Relaxed structures: amorphous Zr37Hf27Ti19La17 oxide

A learned potential made each cell by melting and quenching, and DFT then relaxed it at 0 K.

A cell of the glass, with its volume free (Hf9La6O67Ti7Zr13), relaxed in r2SCAN+rVV10:
102
Lattice="10.8072 0 0 0 10.8072 0 0 0 10.8072" pbc="T T T"
O 1.927 1.511 0.032
O 4.642 4.674 0.008
La 8.723 5.967 0.301
Zr 8.29 1.946 0.361
Ti 3.625 0.284 0.589
O 10.069 2.657 0.905
O 1.045 5.243 0.943
Hf 4.65 6.737 0.946
O 10.74 9.917 1.026
O 4.124 2.051 1.241
Zr 5.724 3.292 1.383
La 1.495 8.281 1.361
O 5.131 10.314 1.449
O 8.459 0.408 1.762
Hf 7.095 9.697 1.758
O 1.625 2.949 2.098
O 2.655 0.01 2.187
O 7.432 2.549 2.206
O 6.012 7.954 2.163
O 3.577 8.068 2.208
O 5.86 5.385 2.296
La 0.276 0.857 2.398
O 3.398 5.547 2.357
O 8.524 5.565 2.623
Ti 1.792 4.742 2.655
O 8.432 8.422 2.75
Zr 3.312 2.007 3.174
O 5.113 2.999 3.272
Zr 7.207 6.809 3.43
Hf 4.454 9.446 3.377
O 0.481 8.3 3.517
O 6.627 10.479 3.651
Hf 8.002 1.158 3.946
O 0.707 5.535 3.863
Hf 4.675 4.819 4.001
O 9.586 10.49 4.015
O 4.267 0.537 4.233
O 10.026 2.188 4.204
O 2.843 3.778 4.159
Ti 9.709 8.704 4.177
La 9.394 4.471 4.45
O 1.717 1.209 4.545
O 8.746 7.044 4.92
O 5.536 8.442 4.9
O 2.957 9.198 4.891
O 7.524 2.846 5.008
O 6.337 5.747 4.976
O 3.722 6.154 5.21
La 1.693 7.202 5.346
Ti 0.362 1.913 5.732
O 4.969 3.734 5.826
Zr 3.088 0.216 5.896
O 7.917 0.181 5.911
O 10.51 8.391 6.058
O 0.727 3.702 6.158
Zr 6.264 9.901 6.266
Zr 5.182 6.9 6.477
O 0.063 0.246 6.673
Hf 6.756 3.667 6.692
O 4.933 0.504 6.799
O 8.585 4.851 6.828
O 9.604 2.311 6.861
O 7.16 8.027 6.948
Zr 9.03 7.055 7.048
O 2.311 1.783 7.066
La 3.11 4.061 7.08
O 0.045 5.976 7.498
Ti 0.414 9.415 7.545
O 2.418 9.972 7.587
Hf 8.799 0.611 7.701
O 3.464 6.614 7.676
O 4.996 8.649 7.655
O 6.069 5.528 7.787
O 7.334 2.076 7.869
Zr 10.335 3.953 7.862
O 9.365 9.236 8.11
O 1.305 7.949 8.34
O 6.857 10.368 8.353
O 5.286 3.217 8.461
Ti 5.716 1.301 8.815
Zr 1.894 0.872 8.938
O 8.339 6.97 8.935
Zr 3.348 8.414 8.907
O 0.36 2.356 8.979
O 1.862 4.415 9.101
Hf 6.708 8.26 9.096
O 0.425 10.335 9.201
O 4.022 0.852 9.4
Zr 1.039 6.235 9.484
Ti 5.934 4.766 9.564
O 8.926 0.6 9.782
O 10.192 4.743 9.777
O 4.969 8.28 10.203
Hf 9.711 9.484 10.247
O 6.41 6.418 10.422
O 2.69 9.77 10.42
O 6.311 1.553 10.529
O 2.766 6.972 10.46
O 7.299 3.919 10.575
O 10.533 7.551 10.553
O 7.763 8.976 10.739
Zr 0.934 3.334 10.804

A cell of the glass, with its volume free (Hf10La6O67Ti6Zr13), relaxed in r2SCAN+rVV10:
102
Lattice="10.9362 0 0 0 10.9362 0 0 0 10.9362" pbc="T T T"
O 9.811 9.157 0.139
O 8.166 7.261 0.158
Zr 0.083 10.772 0.213
O 7.35 3.364 0.25
O 4.273 3.928 0.559
O 0.18 6.86 0.556
O 1.959 0.735 0.757
O 1.53 3.601 0.886
O 9.985 4.419 0.865
O 9.87 1.136 1.097
O 4.502 1.466 1.102
O 7.027 0.836 1.259
Zr 6.431 7.94 1.349
Ti 1.583 8.061 1.323
Hf 6.06 2.788 1.568
O 2.274 6.339 1.701
Zr 9.441 7.804 1.691
O 5.455 9.784 1.929
Hf 0.489 5.212 1.967
O 0.317 9.208 2.114
O 2.956 8.829 2.288
O 8.052 9.242 2.337
O 6.002 4.544 2.414
O 7.79 6.761 2.546
La 3.268 0.239 2.812
La 3.654 4.916 2.857
O 5.304 7.089 3.039
O 10.444 6.569 3.093
Zr 6.939 10.795 3.215
O 6.93 2.184 3.41
O 3.415 2.657 3.637
O 1.282 4.505 3.749
Ti 3.843 8.037 3.688
Zr 6.877 5.591 3.827
O 10.429 2.474 3.997
O 8.679 0.367 4.127
O 1.517 0.72 4.232
Ti 8.717 2.268 4.327
La 10.715 10.149 4.257
O 5.159 0.638 4.364
O 8.295 4.257 4.538
O 2.944 6.827 4.594
Zr 1.466 2.69 4.697
O 5.068 4.707 4.762
O 3.708 9.438 4.776
O 6.633 9.413 5.027
Hf 4.762 2.568 5.214
La 10.646 5.873 5.453
O 9.36 7.908 5.743
O 0.876 8.109 5.675
O 6.984 6.111 5.897
Hf 5.063 10.227 6.114
O 8.631 2.233 6.173
O 3.027 2.796 6.209
O 0.586 3.394 6.489
Zr 7.497 8.222 6.528
O 10.921 10.498 6.536
Hf 7.826 4.042 6.633
Ti 5.159 5.637 6.622
O 4.934 7.522 6.639
O 5.744 3.641 6.727
Zr 2.678 7.564 6.692
O 5.198 1.198 6.814
O 3.388 5.411 6.786
Ti 10.588 8.771 7.096
O 9.157 5.214 7.295
O 3.484 9.626 7.325
O 1.187 6.082 7.401
O 8.789 9.509 7.523
Zr 2.072 4.102 7.735
O 6.149 9.537 7.69
La 10.389 1.404 7.85
O 1.364 8.573 8.072
Zr 5.555 2.323 8.438
O 7.373 3.331 8.507
O 5.532 5.675 8.504
O 7.352 7.456 8.501
O 10.104 7.759 8.762
O 3.373 7.232 8.877
Zr 5.347 8.032 8.924
O 3.956 3.507 8.984
Zr 2.631 10.017 9.097
O 1.425 2.723 9.237
O 0.902 0.107 9.278
O 10.682 5.215 9.417
Hf 0.963 6.936 9.374
O 3.902 0.913 9.547
Zr 8.535 8.984 9.521
O 9.197 0.146 9.615
O 6.571 1.066 9.687
O 9.712 2.78 9.71
O 2.162 5.208 9.728
La 8.331 5.267 9.72
Hf 4.139 5.397 9.974
O 4.263 9.39 10.142
Ti 0.169 3.778 10.397
O 6.693 9.243 10.507
O 1.689 8.736 10.593
Hf 8.386 1.61 10.76
Hf 2.917 2.361 10.784
O 5.298 6.843 10.915
Hf 5.423 10.866 10.895

A cell of the glass, with its volume free (Hf9La6O67Ti7Zr13), relaxed in r2SCAN+rVV10:
102
Lattice="10.9195 0 0 0 10.9195 0 0 0 10.9195" pbc="T T T"
O 7.97 9.89 0.014
O 9.545 1.283 0.108
O 5.063 1.797 0.094
Hf 5.926 10.758 0.052
Zr 7.807 2.921 0.193
Zr 3.894 8.267 0.166
Ti 7.109 8.146 0.479
O 3.546 4.44 0.627
O 3.926 10.316 0.683
O 5.519 6.723 0.823
Hf 0.122 2.397 0.999
O 6.388 4.283 1.028
Zr 10.125 10.156 1.013
O 1.252 9.675 1.129
La 9.554 5.807 1.178
O 10.399 7.974 1.23
O 1.289 5.902 1.396
O 3.077 1.995 1.574
Ti 2.35 0.231 1.657
O 9.301 3.4 1.69
Ti 1.289 7.896 1.73
O 6.253 9.377 1.746
O 7.025 1.967 2.021
Zr 4.971 2.659 2.014
O 7.764 7.151 2.029
O 3.259 7.851 2.034
O 0.322 0.754 2.185
Ti 2.536 4.839 2.45
O 1.231 3.564 2.487
Zr 6.072 5.803 2.683
O 9.114 9.807 2.778
O 4.505 4.475 2.979
O 2.546 10.691 3.341
Ti 8.005 2.823 3.4
Hf 7.481 8.757 3.443
O 7.745 4.788 3.506
O 4.77 1.54 3.614
O 1.107 8.245 3.583
O 5.74 7.395 3.721
O 2.273 5.729 3.934
O 9.479 2.08 4.022
La 4.067 9.043 4.048
O 10.352 5.815 4.207
La 10.818 10.251 4.446
O 6.271 9.856 4.604
La 0.564 3.504 4.702
O 7.14 2.377 4.945
O 8.388 7.713 4.877
Zr 0.9 6.847 5.098
O 2.912 3.379 5.318
Hf 8.58 5.748 5.274
Hf 4.3 1.935 5.446
O 8.737 10.753 5.544
O 0.104 1.327 5.739
O 6.682 5.38 5.901
O 9.527 3.888 5.963
Hf 8.795 1.881 6.113
O 2.742 0.871 6.215
O 0.511 8.41 6.253
O 1.15 5.275 6.423
O 3.891 9.031 6.455
Zr 7.04 10.096 6.455
O 5.292 0.58 6.643
O 3.725 6.163 6.844
O 4.95 3.32 6.971
Hf 2.882 4.382 7.061
O 6.355 8.277 7.195
Ti 0.994 1.297 7.327
O 8.98 6.227 7.297
Ti 6.392 4.491 7.383
O 7.681 3.257 7.53
O 7.588 0.82 7.561
O 1.376 3.018 7.706
Hf 3.603 10.622 7.77
Zr 4.539 7.595 7.866
O 8.537 9.334 8.026
O 10.058 1.519 8.052
O 1.553 10.695 8.146
La 10.226 4.281 8.29
Zr 7.849 7.456 8.341
Zr 5.875 1.778 8.451
O 6.152 6.068 8.58
O 3.707 1.616 8.697
La 0.803 8.51 8.666
O 3.336 8.927 8.949
O 5.408 10.739 9.018
O 3.268 4.288 9.112
O 0.568 6.085 9.107
Zr 8.919 0.161 9.178
O 6.106 3.612 9.424
O 3.859 6.593 9.722
O 10.389 9.895 9.902
O 7.281 1.259 9.99
O 8.899 4.313 10.227
O 5.797 8.627 10.157
Zr 5.193 5.134 10.347
Hf 2.01 5.607 10.331
O 8.27 7.155 10.297
Zr 2.943 2.484 10.354
O 1.014 3.745 10.601
O 1.929 7.669 10.734
O 1.478 1.217 10.785

A cell of the glass, with its volume free (Hf10La6O67Ti6Zr13), relaxed in r2SCAN+rVV10:
102
Lattice="10.8913 0 0 0 10.8913 0 0 0 10.8913" pbc="T T T"
O 3.264 10.375 0.106
O 3.983 2.146 0.27
O 9.229 10.795 0.401
Zr 1.656 8.227 0.521
La 7.85 8.986 0.746
O 6.943 2.525 0.818
Zr 9.56 5.89 0.798
O 9.888 2.633 0.869
La 1.651 3.658 0.852
O 0.576 6.711 0.925
O 5.514 9.48 1.017
O 0.766 9.91 0.968
Zr 5.581 0.857 1.148
O 5.682 4.712 1.175
Hf 4.253 6.08 1.265
Zr 2.172 0.421 1.775
O 7.259 0.237 2.018
Hf 9.135 1.12 1.999
O 8.669 7.318 2.094
O 3.188 7.884 2.076
Ti 6.832 3.775 2.224
O 2.919 4.994 2.306
O 8.352 4.903 2.353
O 5.619 7.036 2.47
O 4.186 0.23 2.564
O 0.207 0.919 2.609
O 0.288 4.603 2.651
Ti 4.99 8.781 2.696
O 2.48 2.224 2.805
O 5.726 2.492 3.216
O 8.308 2.559 3.317
O 6.736 8.89 3.369
O 1.999 10.022 3.369
Zr 7.457 6.787 3.673
O 9.157 10.619 3.698
Zr 9.694 4.061 3.928
O 6.286 4.924 3.867
Zr 4.023 1.751 4.021
Ti 0.172 10.419 3.955
Hf 1.938 4.733 4.071
Zr 2.347 8.102 4.317
O 0.259 8.546 4.272
O 4.31 9.01 4.407
O 3.623 6.204 4.616
O 9.023 5.785 4.784
Hf 7.583 10.012 4.833
O 5.807 0.494 4.889
O 3.511 3.622 4.946
O 1.12 6.392 4.86
Hf 7.084 2.223 5.013
O 0.489 3.575 5.006
O 8.482 8.231 5.029
Ti 5.026 5.216 5.284
O 0.467 0.183 5.509
Hf 10.235 7.31 5.639
O 8.749 3.241 5.682
O 6.249 6.532 5.793
O 3.556 1.17 5.955
O 8.096 0.751 6.1
O 5.934 3.433 6.067
O 2.574 9.033 6.126
Zr 4.393 10.152 6.205
O 6.378 9.513 6.559
La 10.623 1.895 6.709
Ti 3.531 3.1 6.918
La 8.086 4.838 7.23
O 4.012 4.861 7.176
O 10.404 5.93 7.164
O 0.067 8.476 7.162
O 8.454 7.348 7.509
O 1.804 3.252 7.56
Hf 6.465 7.684 7.596
O 4.461 8 7.802
Hf 1.901 8.833 8.036
O 9.976 3.7 8.072
O 1.974 6.563 8.087
Zr 0.762 4.929 8.259
O 3.951 10.356 8.266
La 7.464 0.375 8.436
O 4.235 2.326 8.41
O 6.046 5.859 8.488
O 1.5 10.844 8.546
Ti 9.724 8.096 8.685
O 7.534 2.756 8.804
Zr 3.917 6.3 8.83
O 9.203 9.758 8.869
O 9.814 1.316 9.01
O 6.678 8.909 9.26
Hf 3.188 0.974 9.59
O 0.483 8.679 9.646
O 2.897 8.137 9.762
Hf 9.293 3.155 9.918
La 5.713 3.632 9.93
Zr 4.764 9.185 9.947
O 5.662 0.411 10.039
Zr 10.877 10.772 10.02
O 0.097 4.618 10.187
O 9.175 7.35 10.305
O 3.371 5.076 10.414
O 8.306 4.811 10.454
O 4.944 7.176 10.575
O 1.446 1.386 10.743

A cell of the glass, with its volume free (Hf9La6O67Ti7Zr13), relaxed in r2SCAN+rVV10:
102
Lattice="11.1817 0 0 0 11.1817 0 0 0 11.1817" pbc="T T T"
O 1.589 5.799 0.033
O 3.387 0.524 0.091
O 5.549 10.466 0.226
O 4.111 5.404 0.286
O 7.26 1.502 0.527
Zr 9.916 10.23 0.508
O 0.847 10.683 0.525
Hf 5.2 1.316 0.788
Zr 5.788 4.516 0.826
O 1.742 8.154 0.92
Ti 2.412 9.798 0.856
O 4.521 7.919 1.017
O 10.068 8.452 0.981
Zr 6.458 8.863 0.968
O 6.929 6.388 1.341
Hf 2.537 4.334 1.422
O 7.984 10.13 1.476
O 0.415 4.227 1.622
O 4.306 3.068 1.677
La 0.054 6.686 1.724
O 9.878 0.651 1.889
O 1.268 1.739 1.994
Zr 10.585 2.611 2.196
O 2.723 6.16 2.506
Hf 7.961 0.631 2.608
O 5.891 1.01 2.664
O 3.015 9.738 2.671
O 6.255 4.175 2.819
Ti 4.152 7.975 2.843
O 8.643 2.588 3.035
O 5.567 9.183 3.022
Hf 7.105 6.064 3.342
O 9.15 5.329 3.38
O 3.467 1.248 3.488
O 2.701 3.758 3.52
O 5.121 6.588 3.723
Ti 1.719 1.606 3.837
Zr 4.755 2.921 3.78
O 0.426 8.17 3.756
O 0.049 2.802 4.138
O 7.879 7.771 4.108
Zr 4.869 10.928 4.119
Ti 1.692 9.303 4.339
O 7.862 10.748 4.33
O 3.07 7.92 4.434
O 1.065 11.17 4.35
Ti 8.67 3.781 4.523
Zr 3.139 5.658 4.471
O 5.448 1.515 5.131
La 10.234 6.793 5.11
O 4.508 4.301 5.205
O 7.347 4.908 5.168
Ti 7.637 9.119 5.345
O 3.32 10.512 5.28
O 1.249 5.48 5.368
O 5.868 10.034 5.712
O 8.337 2.427 5.751
O 1.895 2.007 5.857
O 9.931 4.453 5.898
O 9.462 8.764 5.861
Hf 0.664 3.605 6.089
O 1.478 9.22 6.191
O 3.479 6.368 6.493
O 6.559 7.684 6.517
Zr 1.78 0.067 6.683
La 4.091 8.71 6.664
La 6.869 0.81 6.816
La 5.771 5.325 6.95
O 0.143 7.284 7.319
O 10.976 10.957 7.256
Ti 1.76 6.351 7.379
O 8.009 9.858 7.423
Hf 8.891 3.482 7.474
O 10.805 2.684 7.625
Zr 10.13 9.037 7.74
O 1.361 4.636 7.801
O 3.33 10.73 7.845
O 6.874 3.406 7.927
Hf 7.093 8.265 8.415
O 8.645 1.721 8.632
O 9.05 7.669 8.737
O 5.298 9.095 8.721
O 9.217 4.874 8.817
O 2.603 7.035 8.838
Hf 10.557 0.972 8.853
O 6.625 6.305 8.855
O 1.401 0.968 9.036
O 5.869 0.869 9.084
Zr 4.403 10.655 9.536
O 9.97 10.339 9.623
Zr 7.067 2.458 9.86
La 0.174 4.408 9.976
Zr 8.266 6.172 10.257
O 3.138 9.247 10.408
O 7.352 8.179 10.541
O 10.753 2.026 10.724
O 5.282 2.899 10.667
O 7.427 4.31 10.795
Zr 3.04 7.116 10.83
O 2.172 3.252 10.909
Hf 1.556 1.413 11.002
O 9.95 5.818 11.177

A cell of the glass, with its volume free (Hf9La6O65Ti7Zr12), relaxed in r2SCAN+rVV10:
99
Lattice="10.7749 0 0 0 10.7749 0 0 0 10.7749" pbc="T T T"
Zr 0.777 0.477 -0.001
Zr 6.801 6.631 0.012
O 4.433 7.112 0.128
Hf 3.686 9.068 0.299
O 2.715 0.016 0.684
O 10.712 2.172 0.683
La 8.338 2.887 0.941
O 4.519 4.789 0.957
O 1.473 5.265 0.986
Zr 8.883 9.239 0.989
O 10.348 7.739 1.203
O 5.718 2.483 1.412
O 8.371 0.459 1.528
O 7.038 5.197 1.552
O 2.406 8.119 1.574
O 5.186 9.578 1.62
O 2.62 2.725 1.746
O 9.811 4.874 1.689
Zr 3.225 6.145 1.708
O 7.536 7.655 1.915
O 0.041 10.194 1.885
Hf 0.814 3.483 1.984
La 4.197 0.883 2.481
Hf 5.544 4.144 2.604
O 4.687 7.055 2.874
Zr 0.896 8.46 2.878
O 9.976 2.4 3.035
Zr 8.499 5.851 3.027
Zr 9.372 0.456 3.243
Zr 6.06 8.547 3.171
O 3.658 4.764 3.369
O 7.575 3.984 3.608
O 7.853 9.789 3.633
O 1.961 6.7 3.729
O 10.21 7.259 3.721
O 2.085 1.041 3.768
O 0.912 3.979 3.987
O 5.199 2.603 4.052
O 5.205 10.332 4.196
O 10.617 9.808 4.331
O 2.44 9.258 4.433
O 7.63 7.258 4.465
O 8.17 1.544 4.586
O 5.747 5.345 4.666
O 9.525 5.145 4.752
Hf 3.852 6.281 4.769
Ti 0.656 5.779 4.935
Zr 9.866 3.079 5.03
Ti 1.331 0.127 5.062
La 2.894 2.993 5.076
O 5.104 8.006 5.112
Hf 6.843 0.143 5.278
Hf 6.586 3.416 5.381
Zr 9.434 8.332 5.419
O 0.274 1.524 5.626
Ti 3.81 9.484 5.699
O 2.389 5.273 5.801
Hf 6.548 6.738 6.097
O 0.187 7.038 6.219
O 8.104 9.788 6.207
O 2.8 0.346 6.282
O 6.369 1.676 6.515
O 4.763 3.675 6.465
O 8.526 3.109 6.606
O 0.243 4.36 6.561
O 5.44 10.017 6.735
O 6.95 4.907 6.9
O 4.643 6.338 6.861
O 10.543 9.354 6.914
O 8.267 7.323 7.017
O 3.125 8.527 7.042
O 2.277 2.884 7.384
Ti 1.656 4.656 7.804
La 9.228 5.254 7.848
Ti 5.212 4.626 7.916
O 2.06 6.468 8.028
Hf 1.133 8.313 8.001
Ti 2.3 1.165 8.174
Zr 7.476 2.27 8.236
La 8.708 9.308 8.441
Ti 5.377 10.579 8.431
Zr 3.901 7.089 8.737
O 1.297 10.491 8.726
O 4.074 1.007 8.792
O 7.07 0.384 8.912
O 3.617 4.809 8.875
O 5.954 3.302 9.029
O 5.949 6.268 8.963
O 10.472 7.472 9.139
O 0.449 4.817 9.194
O 4.925 9.095 9.314
O 8.76 2.998 9.463
O 2.448 8.323 9.63
O 1.824 1.976 9.722
O 8.598 5.802 10.208
O 9.833 10.203 10.245
O 7.66 8.447 10.331
La 3.879 2.981 10.486
Hf 10.55 6.111 10.763
